Relaxed structures from a DFT study of an O vacancy holding one H in amorphous In-Ga-Zn oxide (In:Ga:Zn = 1:2:1)

They can include metastable forms and reference structures, such as a clean host or a free molecule. Learned potentials proposed many of the starting structures, and made any amorphous part.

A periodic cell (Ga36HIn18O98Zn18, charge +1), relaxed in r2SCAN:
171
Lattice="12.9681 0 0 0 12.9681 0 0 0 12.9681" pbc="T T T"
Ga 5.761 10.846 0.046
Ga 11.446 8.463 0.196
O 0.058 1.546 0.273
Ga 1.174 6.309 0.311
O 2.596 7.637 0.367
O 11.682 10.344 0.36
O 12.715 5.03 0.532
O 5.122 5.087 0.55
Zn 2.802 3.597 0.607
O 6.841 9.404 0.645
Ga 8.63 9.926 0.679
O 9.675 8.334 0.777
O 7.121 11.974 0.905
O 12.949 7.737 0.97
In 11.16 1.392 1.11
O 7.683 3.683 1.136
O 4.611 11.985 1.065
O 3.447 1.881 1.272
Ga 9.079 6.634 1.253
O 1.871 10.268 1.301
Ga 1.578 1.198 1.358
O 2.288 5.233 1.373
Zn 3.796 6.441 1.383
O 9.114 1.17 1.47
O 7.289 6.598 1.55
Ga 6.508 4.968 1.81
Ga 0.914 8.924 2.031
Ga 12.928 4.114 2.116
Zn 6.318 8.22 2.113
Ga 11.287 11.02 2.105
O 11.327 3.155 2.235
O 9.445 10.708 2.197
Ga 7.956 2.268 2.338
Ga 6.028 12.635 2.27
O 6.322 1.482 2.429
O 1.175 2.731 2.393
O 11.66 12.748 2.439
O 10.134 5.909 2.487
In 3.017 11.591 2.503
O 1.352 12.815 2.607
O 4.614 7.532 2.728
Zn 4.486 1.982 2.943
O 12.35 9.719 2.934
O 1.697 7.924 3.356
O 4.36 0.028 3.497
O 6.449 4.402 3.526
O 6.643 11.474 3.581
O 7.424 8.561 3.696
O 0.424 4.796 3.817
Ga 0.021 0.27 3.872
O 8.863 2.766 3.856
Ga 10.72 2.85 3.933
Ga 3.455 8.36 3.872
O 3.837 3.448 4.016
O 3.627 10.231 3.975
In 8.355 10.411 4.009
Ga 10.376 6.022 4.244
Zn 0.658 6.632 4.336
In 1.813 3.206 4.352
O 11.68 1.49 4.628
Ga 11.765 9.111 4.553
O 11.68 7.247 4.708
Ga 5.054 4.567 4.822
O 1.479 1.183 4.851
O 10.898 4.377 4.969
Ga 7.308 7.379 5.035
O 10.084 9.618 4.965
In 5.322 12.023 5.055
O 12.421 11.96 5.106
In 8 3.967 5.309
O 8.753 6.118 5.287
O 5.865 6.297 5.354
O 3.31 8.173 5.72
Zn 10.931 0.024 5.793
Zn 3.018 10.043 5.935
O 6.46 0.497 6.041
O 6.095 3.584 6.039
O 12.863 9.275 6.051
O 8.227 11.007 6.062
Ga 2.051 0.33 6.298
In 12.506 4.502 6.345
O 0.763 6.369 6.306
O 1.452 3.623 6.382
O 1.846 11.445 6.357
O 3.936 5.11 6.488
O 9.455 0.916 6.624
O 4.931 10.605 6.637
O 3.871 0.336 6.736
O 7.555 8.188 6.7
Ga 0.004 11.026 6.675
H 8.956 3.522 6.785
Zn 2.68 6.764 6.817
Ga 9.672 10.078 6.772
In 5.393 1.955 7.098
Ga 5.536 5.906 7.158
In 12.246 7.603 7.156
O 11.099 11.27 7.175
In 7.873 12.639 7.333
O 11.125 5.809 7.438
Zn 5.978 9.08 7.414
In 8.925 6.711 7.483
O 11.89 2.867 7.648
Ga 2.657 4.114 7.723
O 10.205 8.513 7.695
O 0.973 0.6 7.81
Ga 10.213 2.055 7.841
O 7.168 5.431 7.945
Ga 4.559 11.969 7.859
O 5.054 7.393 8.104
O 3.955 2.872 8.294
O 2.441 5.837 8.528
O 0.541 10.967 8.623
O 6.834 2.036 8.671
Ga 0.272 2.093 8.718
O 8.781 11.221 8.729
O 6.129 12.415 8.67
Zn 10.68 11.782 8.984
O 10.612 0.692 9.079
O 3.368 11.462 9.127
Ga 1.699 12.327 9.097
O 9.619 3.249 9.228
O 1.506 3.403 9.161
In 7.61 3.846 9.169
Zn 10.77 4.883 9.151
O 12.653 8.144 9.191
O 9.415 6.335 9.514
O 5.929 9.512 9.456
Ga 5.35 7.796 9.889
In 10.394 8.369 9.871
Ga 0.159 9.816 9.987
O 1.999 0.722 10.246
In 6.427 0.746 10.332
In 3.282 2.53 10.289
Ga 2.902 5.999 10.275
In 7.736 10.441 10.335
O 11.284 10.354 10.293
Zn 4.641 10.79 10.389
O 12.56 2 10.494
Zn 12.831 6.718 10.53
O 11.993 4.94 10.602
O 3.624 7.689 10.572
O 4.128 4.669 10.713
O 8.54 8.618 10.704
In 10.396 1.769 10.809
Zn 0.588 3.85 11.015
O 6.288 6.704 11.025
Zn 8.241 6.747 11.095
O 8.219 1.244 11.226
O 7.156 4.124 11.234
O 4.756 1.404 11.291
O 1.4 9.625 11.325
O 6.272 11.639 11.307
O 1.416 5.982 11.388
O 0 12.046 11.418
Ga 0.735 0.855 11.638
O 11.444 7.657 11.555
Ga 5.594 5.119 11.712
O 2.029 2.951 11.926
Ga 11.219 11.446 11.873
Ga 2.932 8.758 11.967
O 4.298 9.978 12.093
O 9.133 10.957 12.145
O 10.62 0.194 12.301
O 10.174 3.151 12.355
Zn 11.145 4.935 12.39
Ga 8.511 3.893 12.501
O 9.22 5.697 12.555
Zn 1.277 11.176 12.665
Zn 3.972 0.569 12.816
In 8.53 12.957 12.825
O 2.114 12.954 12.876

A periodic cell (Ga36HIn18O98Zn18, charge +1), relaxed in HSE06:
171
Lattice="12.9681 0 0 0 12.9681 0 0 0 12.9681" pbc="T T T"
Ga 5.757 10.845 0.046
Ga 11.442 8.464 0.185
O 0.054 1.528 0.288
Ga 1.177 6.31 0.3
O 2.591 7.647 0.347
O 11.662 10.338 0.364
O 12.716 5.032 0.532
O 5.162 5.127 0.54
Zn 2.769 3.581 0.608
O 6.84 9.415 0.664
Ga 8.63 9.92 0.685
O 9.68 8.331 0.781
O 12.949 7.742 0.946
O 7.108 11.989 0.898
In 11.172 1.352 1.138
O 7.678 3.681 1.133
O 4.61 11.973 1.074
O 3.448 1.876 1.272
O 2.301 5.242 1.339
Ga 9.092 6.634 1.269
O 1.852 10.277 1.311
Ga 1.58 1.187 1.364
Zn 3.803 6.453 1.353
O 9.122 1.172 1.462
O 7.315 6.599 1.607
Ga 6.519 4.973 1.817
Ga 0.909 8.918 2.022
Ga 12.93 4.104 2.105
Zn 6.317 8.218 2.131
Ga 11.274 10.995 2.111
O 11.342 3.128 2.234
O 9.434 10.695 2.21
Ga 7.962 2.265 2.33
Ga 6.029 12.631 2.272
O 6.333 1.475 2.441
O 1.196 2.74 2.373
O 11.676 12.714 2.44
O 10.146 5.912 2.5
In 3.017 11.582 2.502
O 1.374 12.824 2.631
O 4.599 7.538 2.719
Zn 4.489 1.979 2.941
O 12.344 9.702 2.931
O 1.681 7.915 3.346
O 4.369 0.015 3.498
O 6.433 4.396 3.526
O 6.664 11.505 3.604
O 7.404 8.575 3.725
O 8.866 2.787 3.841
O 0.444 4.789 3.788
Ga 0.022 0.256 3.882
Ga 10.721 2.856 3.932
Ga 3.434 8.351 3.86
O 3.825 3.441 4.02
O 3.6 10.216 3.953
In 8.346 10.406 4.019
In 1.807 3.208 4.344
Ga 10.383 6.008 4.255
Zn 0.647 6.616 4.334
Ga 11.771 9.095 4.548
O 11.649 1.463 4.6
O 11.676 7.241 4.714
Ga 5.044 4.549 4.832
O 1.452 1.2 4.867
O 10.093 9.624 4.939
O 10.94 4.372 4.968
Ga 7.313 7.366 5.037
O 12.429 11.965 5.127
In 5.345 12.067 5.062
In 7.972 3.957 5.293
O 8.761 6.115 5.285
O 5.881 6.272 5.352
O 3.294 8.17 5.705
Zn 10.924 0.03 5.792
Zn 3.041 10.053 5.911
O 6.083 3.547 6.022
O 6.469 0.499 6.082
O 12.838 9.272 6.061
O 8.259 10.999 6.076
Ga 2.05 0.328 6.292
O 0.751 6.369 6.31
O 1.455 3.651 6.369
In 12.508 4.499 6.375
O 1.852 11.445 6.361
O 3.951 5.106 6.494
O 4.946 10.63 6.619
O 3.874 0.345 6.719
O 9.457 0.911 6.67
O 7.549 8.165 6.702
Ga 9.714 10.065 6.737
Ga 0.012 11.021 6.679
H 8.93 3.577 6.758
Zn 2.676 6.755 6.808
In 5.395 1.959 7.125
Ga 5.541 5.917 7.155
In 12.245 7.596 7.159
O 11.101 11.266 7.18
In 7.876 12.62 7.345
O 11.133 5.808 7.444
Zn 5.984 9.088 7.413
In 8.917 6.705 7.478
O 11.905 2.849 7.652
Ga 2.657 4.108 7.723
O 10.2 8.509 7.686
O 0.991 0.603 7.812
Ga 4.561 11.983 7.846
Ga 10.242 2.033 7.874
O 7.161 5.425 7.949
O 5.061 7.402 8.097
O 3.935 2.854 8.297
O 2.456 5.826 8.527
O 0.545 10.972 8.625
Ga 0.277 2.077 8.737
O 6.799 2.062 8.705
O 6.115 12.438 8.672
O 8.756 11.278 8.779
Zn 10.662 11.782 8.981
O 10.652 0.693 9.111
O 3.377 11.478 9.118
Ga 1.708 12.327 9.089
O 9.611 3.245 9.21
O 1.503 3.397 9.157
In 7.612 3.848 9.164
Zn 10.752 4.889 9.16
O 12.644 8.154 9.181
O 9.411 6.354 9.498
O 5.938 9.512 9.453
Ga 5.35 7.8 9.878
In 10.393 8.384 9.855
Ga 0.152 9.821 9.982
O 1.976 0.721 10.244
In 6.423 0.746 10.337
In 3.273 2.518 10.29
Ga 2.905 5.995 10.273
O 11.284 10.362 10.296
In 7.735 10.448 10.351
Zn 4.651 10.791 10.379
O 12.556 2.005 10.508
Zn 12.822 6.728 10.531
O 11.987 4.952 10.6
O 3.63 7.684 10.564
O 4.128 4.672 10.722
O 8.553 8.638 10.693
In 10.39 1.759 10.828
Zn 0.586 3.851 10.996
O 6.292 6.711 11.006
Zn 8.246 6.769 11.09
O 8.218 1.205 11.221
O 7.163 4.139 11.223
O 4.743 1.385 11.275
O 1.407 9.632 11.305
O 6.273 11.631 11.31
O 1.414 5.993 11.376
O 12.961 12.046 11.436
O 11.439 7.687 11.535
Ga 0.727 0.853 11.646
Ga 5.601 5.13 11.701
O 2.023 2.945 11.914
Ga 2.933 8.76 11.947
Ga 11.22 11.446 11.882
O 4.295 9.981 12.084
O 9.128 10.958 12.164
O 10.616 0.191 12.313
O 10.147 3.167 12.323
Zn 11.147 4.918 12.389
Ga 8.501 3.92 12.501
O 9.213 5.711 12.566
Zn 1.286 11.175 12.661
Zn 3.969 0.572 12.822
In 8.531 12.952 12.832
O 2.111 12.957 12.878

A periodic cell (Ga36In18O99Zn18), relaxed in r2SCAN:
171
Lattice="12.9681 0 0 0 12.9681 0 0 0 12.9681" pbc="T T T"
Ga 5.748 10.842 0.036
O 0.044 1.553 0.247
Ga 11.42 8.454 0.19
Ga 1.164 6.309 0.3
O 2.588 7.636 0.347
O 11.649 10.335 0.358
O 12.706 5.034 0.534
O 5.096 5.054 0.477
Zn 2.836 3.609 0.552
O 6.822 9.395 0.637
Ga 8.615 9.895 0.662
O 9.65 8.302 0.764
O 7.09 11.966 0.906
O 12.93 7.737 0.957
In 11.135 1.419 1.086
O 7.662 3.644 1.076
O 4.587 11.98 1.053
Ga 9.051 6.582 1.194
Ga 1.561 1.21 1.34
O 3.434 1.889 1.252
O 2.289 5.224 1.344
Zn 3.801 6.433 1.334
O 1.839 10.266 1.302
O 9.107 1.126 1.531
O 7.259 6.569 1.499
Ga 6.48 4.93 1.741
Ga 0.874 8.929 2.033
Ga 12.929 4.113 2.109
Zn 6.31 8.191 2.094
Ga 11.259 11.032 2.098
O 11.319 3.168 2.228
O 9.422 10.691 2.185
Ga 7.941 2.271 2.326
Ga 6.002 12.633 2.264
O 6.305 1.48 2.432
O 1.151 2.716 2.4
O 11.652 12.757 2.423
O 10.097 5.894 2.461
In 2.998 11.59 2.494
O 1.342 12.822 2.591
O 4.591 7.525 2.695
Zn 4.465 1.989 2.933
O 12.317 9.725 2.935
O 1.666 7.91 3.335
O 4.345 0.028 3.489
O 6.399 4.389 3.464
O 6.624 11.476 3.577
O 7.42 8.547 3.669
O 8.855 2.779 3.847
O 0.416 4.801 3.8
Ga 3.426 8.348 3.839
Ga 0.02 0.281 3.859
Ga 10.718 2.856 3.922
O 3.596 10.215 3.944
O 3.817 3.431 4.034
In 8.335 10.407 4.01
Ga 10.347 6.02 4.214
Zn 0.625 6.633 4.335
In 1.787 3.205 4.357
O 11.716 1.523 4.612
Ga 11.725 9.116 4.556
O 11.643 7.25 4.683
O 1.501 1.174 4.842
Ga 5.049 4.571 4.795
O 10.872 4.386 4.957
Ga 7.289 7.373 5.016
O 10.059 9.646 4.984
O 12.423 11.987 5.113
In 5.336 12.071 5.062
In 8.013 3.949 5.316
O 8.723 6.099 5.264
O 5.828 6.308 5.318
O 3.283 8.172 5.686
Zn 10.953 0.061 5.803
Zn 3.031 10.048 5.911
O 6.468 0.535 6.047
O 6.097 3.614 6.025
O 12.85 9.275 6.035
O 8.174 11.001 6.056
Ga 2.064 0.318 6.29
O 0.737 6.377 6.293
O 1.845 11.437 6.35
O 1.403 3.626 6.379
In 12.453 4.498 6.37
O 3.904 5.115 6.47
O 9.461 0.904 6.564
O 4.936 10.623 6.614
O 3.889 0.33 6.726
O 7.543 8.182 6.674
Ga 12.963 11.025 6.67
Zn 2.651 6.777 6.803
Ga 9.625 10.092 6.812
In 5.396 1.989 7.101
O 8.913 3.621 7.136
Ga 5.481 5.959 7.134
In 12.23 7.615 7.161
O 11.103 11.256 7.186
In 7.909 12.664 7.318
Zn 5.983 9.098 7.382
O 11.143 5.819 7.471
In 8.903 6.658 7.462
O 11.833 2.852 7.645
Ga 2.621 4.12 7.705
O 10.182 8.494 7.675
O 0.983 0.604 7.8
Ga 10.042 2.22 7.795
Ga 4.608 11.981 7.857
O 7.051 5.578 8.029
O 4.954 7.463 8.046
O 3.898 2.854 8.255
O 2.404 5.837 8.513
O 0.552 10.97 8.618
Ga 0.226 2.095 8.674
O 6.778 2.056 8.703
O 8.789 11.115 8.663
O 6.182 12.41 8.677
O 10.334 0.724 9.044
In 7.711 3.861 8.981
Zn 10.648 11.84 8.961
O 1.468 3.393 9.145
O 3.393 11.474 9.105
Ga 1.717 12.326 9.075
Zn 10.755 4.885 9.183
O 12.647 8.158 9.186
O 5.92 9.512 9.431
O 9.673 3.288 9.511
O 9.41 6.357 9.495
Ga 5.321 7.793 9.837
In 10.356 8.382 9.847
Ga 0.131 9.832 9.983
O 2.009 0.691 10.256
In 6.436 0.782 10.349
In 3.261 2.517 10.258
Ga 2.879 6.002 10.258
In 7.721 10.426 10.307
O 11.255 10.379 10.264
O 12.539 1.927 10.448
Zn 4.641 10.79 10.382
Zn 12.803 6.728 10.533
O 3.598 7.696 10.54
O 11.995 4.941 10.636
O 4.098 4.662 10.673
O 8.518 8.608 10.732
In 10.385 1.757 10.812
Zn 0.574 3.839 10.992
O 6.247 6.725 11
Zn 8.206 6.704 11.047
O 7.164 4.147 11.136
O 4.728 1.396 11.278
O 1.387 9.632 11.314
O 6.271 11.633 11.298
O 8.153 1.329 11.358
O 1.403 5.999 11.378
O 12.943 12.027 11.425
O 11.434 7.705 11.527
Ga 0.714 0.83 11.619
Ga 5.602 5.093 11.63
O 2.016 2.954 11.899
Ga 2.916 8.755 11.942
Ga 11.186 11.43 11.866
O 4.282 9.979 12.081
O 9.11 10.951 12.141
O 10.596 0.177 12.301
O 10.183 3.083 12.449
Ga 8.481 3.797 12.406
Zn 11.123 4.864 12.413
O 9.204 5.638 12.512
Zn 1.256 11.168 12.665
Zn 3.948 0.561 12.799
O 2.093 12.948 12.874
In 8.519 12.947 12.86

A periodic cell (Ga36HIn18O98Zn18, net moment 1 μB), relaxed in r2SCAN:
171
Lattice="12.9681 0 0 0 12.9681 0 0 0 12.9681" pbc="T T T"
In 8.489 12.828 0.009
O 12.944 1.48 0.138
Ga 5.782 10.769 0.066
Ga 1.224 6.336 0.244
O 2.673 7.648 0.219
Ga 11.444 8.396 0.197
O 12.735 5.002 0.42
O 11.686 10.267 0.361
O 5.174 5.272 0.459
O 6.831 9.273 0.617
Zn 2.605 3.563 0.678
O 9.698 8.252 0.814
Ga 8.611 9.805 0.761
O 0.029 7.721 0.928
In 11.091 1.422 1.056
O 7.153 11.784 1.1
O 4.609 11.929 1.058
O 3.341 1.815 1.153
O 7.69 3.685 1.2
Ga 9.195 6.483 1.194
Ga 1.463 1.127 1.281
O 2.32 5.299 1.327
Zn 3.822 6.521 1.345
O 1.838 10.247 1.365
O 9.084 1.119 1.616
Ga 6.511 5.043 1.679
O 7.481 6.581 1.793
Ga 12.808 4.166 2.058
Ga 0.881 8.902 2.079
Ga 11.303 10.971 2.084
O 1.121 2.788 2.195
Zn 6.383 8.185 2.196
O 9.47 10.671 2.212
O 6.264 1.481 2.338
O 11.309 3.084 2.308
O 10.46 5.826 2.294
Ga 5.982 12.608 2.294
O 11.655 12.716 2.338
Ga 7.905 2.253 2.396
In 2.954 11.606 2.523
O 4.635 7.57 2.726
O 1.301 12.865 2.663
Zn 4.404 1.935 2.764
O 12.318 9.67 2.955
O 1.767 7.902 3.329
O 4.314 0.051 3.434
O 6.102 4.643 3.389
O 0.406 4.817 3.739
O 7.362 8.835 3.739
O 6.729 11.806 3.789
Ga 12.754 0.185 3.89
O 8.725 3.015 3.873
O 3.638 3.276 3.87
Ga 3.494 8.421 3.875
Ga 10.591 2.829 3.993
O 3.635 10.271 3.962
Ga 10.6 6.003 4.066
In 8.413 10.639 4.051
In 1.643 3.125 4.235
Zn 0.721 6.644 4.31
O 11.247 1.274 4.624
O 11.805 7.254 4.632
Ga 11.722 9.136 4.615
Ga 4.826 4.317 4.718
O 1.095 1.222 4.886
In 7.691 4.535 4.888
O 10.977 4.38 4.96
O 8.981 6.309 4.974
O 9.987 9.462 5.021
Ga 7.622 7.691 5.095
O 12.229 11.808 5.065
In 5.297 12.359 5.13
O 6.134 3.271 5.545
O 6.509 6.279 5.56
O 3.406 8.242 5.731
Zn 10.578 12.678 5.782
O 8.803 11.615 5.899
O 12.907 9.257 6.043
Zn 3.19 10.17 5.968
Ga 2.007 0.32 6.155
O 4.055 5.199 6.181
O 1.78 11.444 6.2
O 1.513 3.66 6.296
In 12.575 4.553 6.342
O 0.838 6.387 6.292
O 3.812 0.364 6.483
H 9.126 3.405 6.646
O 7.851 8.714 6.633
O 6.307 0.474 6.657
Zn 2.748 6.74 6.677
O 5.053 10.787 6.658
Ga 12.954 11.015 6.68
Ga 9.508 9.977 6.831
Ga 5.558 5.929 7.106
In 12.401 7.65 7.243
O 9.856 0.71 7.338
O 11.162 11.087 7.336
In 5.7 2.471 7.373
In 9.2 6.61 7.38
Ga 10.094 2.482 7.491
Zn 6.156 9.303 7.452
O 11.908 2.917 7.576
O 11.321 5.797 7.586
O 1.061 0.65 7.739
O 10.35 8.374 7.717
In 8.001 12.733 7.713
Ga 2.574 4.002 7.757
Ga 4.837 12.335 7.781
O 6.291 4.548 8.026
O 5.378 7.488 8.011
O 3.85 2.756 8.293
O 2.671 5.761 8.404
O 8.678 10.724 8.428
O 0.71 11.012 8.608
Ga 0.203 2.033 8.66
O 7.093 2.037 8.887
Zn 10.449 11.81 8.922
O 3.58 11.769 9.024
O 6.256 12.307 8.997
Ga 1.858 12.409 8.973
O 1.378 3.392 9.16
Zn 10.813 4.748 9.203
O 9.728 3.07 9.278
In 7.775 4.011 9.319
O 12.735 8.259 9.256
O 9.036 5.774 9.393
O 6.011 9.566 9.499
Ga 5.468 7.835 9.829
In 10.478 8.52 9.827
O 9.163 12.853 9.902
Ga 0.187 10.029 10.04
O 12.261 1.491 10.201
Ga 2.969 6.009 10.197
O 1.9 0.743 10.25
In 3.243 2.491 10.345
O 11.249 10.412 10.267
In 7.84 10.456 10.342
Zn 4.822 10.987 10.293
O 3.699 7.698 10.425
In 6.555 0.801 10.514
Zn 12.81 6.778 10.54
O 8.58 8.502 10.538
O 12.008 4.945 10.633
In 10.188 1.532 10.722
O 4.089 4.636 10.721
O 6.35 6.678 10.929
Zn 0.652 4.013 11.047
Zn 8.333 6.669 11.107
O 4.702 1.29 11.255
O 7.093 4.072 11.307
O 1.448 6.02 11.283
O 1.459 9.627 11.31
O 12.902 11.862 11.434
Ga 0.558 0.682 11.535
O 11.374 7.642 11.523
O 6.482 11.67 11.482
Ga 5.593 5.139 11.632
O 7.983 1.559 11.85
Ga 3.03 8.782 11.831
O 1.96 2.997 11.909
Ga 11.105 11.366 11.906
O 4.361 10.044 11.953
O 9.133 10.818 12.217
O 10.188 2.992 12.338
O 10.532 0.105 12.383
Zn 11.057 4.808 12.38
Ga 8.368 3.393 12.489
O 9.211 5.58 12.523
Zn 1.259 11.071 12.7
Zn 3.89 0.452 12.766
O 2.028 12.859 12.852

A periodic cell (Ga36HIn18O98Zn18, net moment 1 μB), relaxed in HSE06:
171
Lattice="12.9681 0 0 0 12.9681 0 0 0 12.9681" pbc="T T T"
In 8.505 12.831 0.015
O 12.948 1.479 0.15
Ga 5.781 10.77 0.061
Ga 1.218 6.335 0.241
O 2.663 7.645 0.2
Ga 11.44 8.408 0.193
O 12.732 5.001 0.424
O 11.667 10.276 0.368
O 5.193 5.281 0.453
O 6.834 9.296 0.644
Zn 2.606 3.555 0.662
O 9.704 8.271 0.827
Ga 8.615 9.818 0.761
O 0.024 7.731 0.915
In 11.106 1.398 1.075
O 7.139 11.815 1.073
O 4.608 11.921 1.063
O 3.35 1.816 1.161
O 7.67 3.663 1.195
Ga 9.195 6.503 1.203
Ga 1.47 1.124 1.289
O 2.324 5.296 1.302
Zn 3.821 6.524 1.323
O 1.814 10.255 1.373
O 9.093 1.135 1.605
Ga 6.518 5.04 1.679
O 7.481 6.576 1.796
Ga 12.827 4.153 2.05
Ga 0.865 8.905 2.08
Ga 11.288 10.966 2.093
O 1.136 2.78 2.201
Zn 6.384 8.179 2.214
O 9.454 10.684 2.224
O 11.323 3.076 2.299
O 10.449 5.83 2.299
Ga 5.984 12.597 2.3
O 11.671 12.704 2.341
O 6.28 1.465 2.392
Ga 7.911 2.25 2.407
In 2.954 11.596 2.521
O 4.62 7.574 2.715
O 1.318 12.868 2.672
Zn 4.402 1.914 2.779
O 12.3 9.666 2.96
O 1.747 7.896 3.319
O 4.324 0.026 3.441
O 6.102 4.643 3.39
O 0.433 4.807 3.72
O 7.378 8.816 3.753
O 6.723 11.782 3.789
Ga 12.765 0.187 3.897
O 8.739 3.032 3.868
O 3.644 3.252 3.901
Ga 3.472 8.408 3.864
O 3.598 10.251 3.942
Ga 10.605 2.836 3.984
Ga 10.602 5.992 4.065
In 8.402 10.618 4.063
In 1.649 3.126 4.241
Zn 0.708 6.633 4.309
O 11.254 1.277 4.6
O 11.797 7.249 4.625
Ga 11.709 9.119 4.616
Ga 4.833 4.309 4.721
O 1.111 1.225 4.888
In 7.69 4.542 4.876
O 11.016 4.376 4.953
O 8.984 6.288 4.957
O 9.985 9.464 5.029
Ga 7.654 7.685 5.115
O 12.235 11.824 5.076
In 5.33 12.395 5.137
O 6.148 3.293 5.565
O 6.536 6.277 5.568
O 3.383 8.236 5.716
Zn 10.572 12.686 5.772
Zn 3.193 10.175 5.942
O 8.795 11.606 5.898
O 12.878 9.254 6.051
Ga 2.01 0.31 6.156
O 4.073 5.209 6.169
O 1.773 11.441 6.213
O 1.511 3.68 6.296
O 0.82 6.39 6.299
In 12.576 4.554 6.366
O 3.815 0.348 6.483
O 7.848 8.746 6.625
O 5.056 10.802 6.638
O 6.316 0.5 6.656
H 9.145 3.466 6.656
Zn 2.745 6.73 6.672
Ga 12.944 11.012 6.675
Ga 9.5 9.98 6.836
Ga 5.574 5.921 7.098
O 9.81 0.741 7.283
In 12.397 7.651 7.251
O 11.152 11.094 7.33
In 5.713 2.489 7.387
In 9.219 6.589 7.406
Zn 6.141 9.298 7.435
Ga 10.092 2.496 7.489
O 11.911 2.908 7.578
O 11.332 5.798 7.604
O 1.077 0.655 7.742
O 10.345 8.369 7.735
In 8.004 12.732 7.7
Ga 2.571 3.995 7.763
Ga 4.831 12.325 7.776
O 6.299 4.554 8.04
O 5.373 7.479 7.998
O 3.857 2.762 8.293
O 2.676 5.748 8.405
O 8.683 10.741 8.447
O 0.701 11.022 8.613
Ga 0.209 2.028 8.659
O 7.067 2.054 8.914
Zn 10.457 11.804 8.929
O 3.582 11.767 9.023
O 6.265 12.318 8.972
Ga 1.859 12.406 8.972
O 1.381 3.384 9.158
Zn 10.803 4.746 9.224
O 12.742 8.258 9.249
O 9.723 3.066 9.271
In 7.775 4.009 9.328
O 9.03 5.761 9.402
O 6.004 9.551 9.487
Ga 5.46 7.822 9.811
In 10.479 8.549 9.829
O 9.208 12.898 9.882
Ga 0.194 10.014 10.028
O 1.9 0.736 10.248
O 12.278 1.506 10.209
Ga 2.968 6 10.196
In 3.242 2.479 10.338
In 7.821 10.435 10.335
O 11.267 10.421 10.274
Zn 4.811 10.961 10.29
O 3.697 7.689 10.418
In 6.534 0.785 10.503
Zn 12.796 6.777 10.546
O 8.591 8.512 10.54
O 11.999 4.946 10.649
In 10.219 1.543 10.717
O 4.088 4.637 10.73
O 6.346 6.675 10.915
Zn 0.656 4.018 11.041
Zn 8.333 6.673 11.11
O 4.693 1.28 11.243
O 7.103 4.08 11.311
O 1.444 6.02 11.275
O 1.472 9.643 11.294
Ga 0.571 0.687 11.545
O 11.382 7.687 11.509
O 6.466 11.641 11.454
O 12.899 11.879 11.452
Ga 5.597 5.141 11.628
Ga 3.027 8.776 11.819
O 7.925 1.52 11.867
O 1.965 2.988 11.893
Ga 11.112 11.379 11.911
O 4.357 10.033 11.958
O 9.128 10.832 12.215
O 10.142 2.99 12.308
O 10.531 0.115 12.388
Zn 11.033 4.8 12.394
Ga 8.321 3.316 12.488
O 9.231 5.633 12.533
Zn 1.265 11.076 12.696
Zn 3.892 0.459 12.776
O 2.028 12.869 12.855
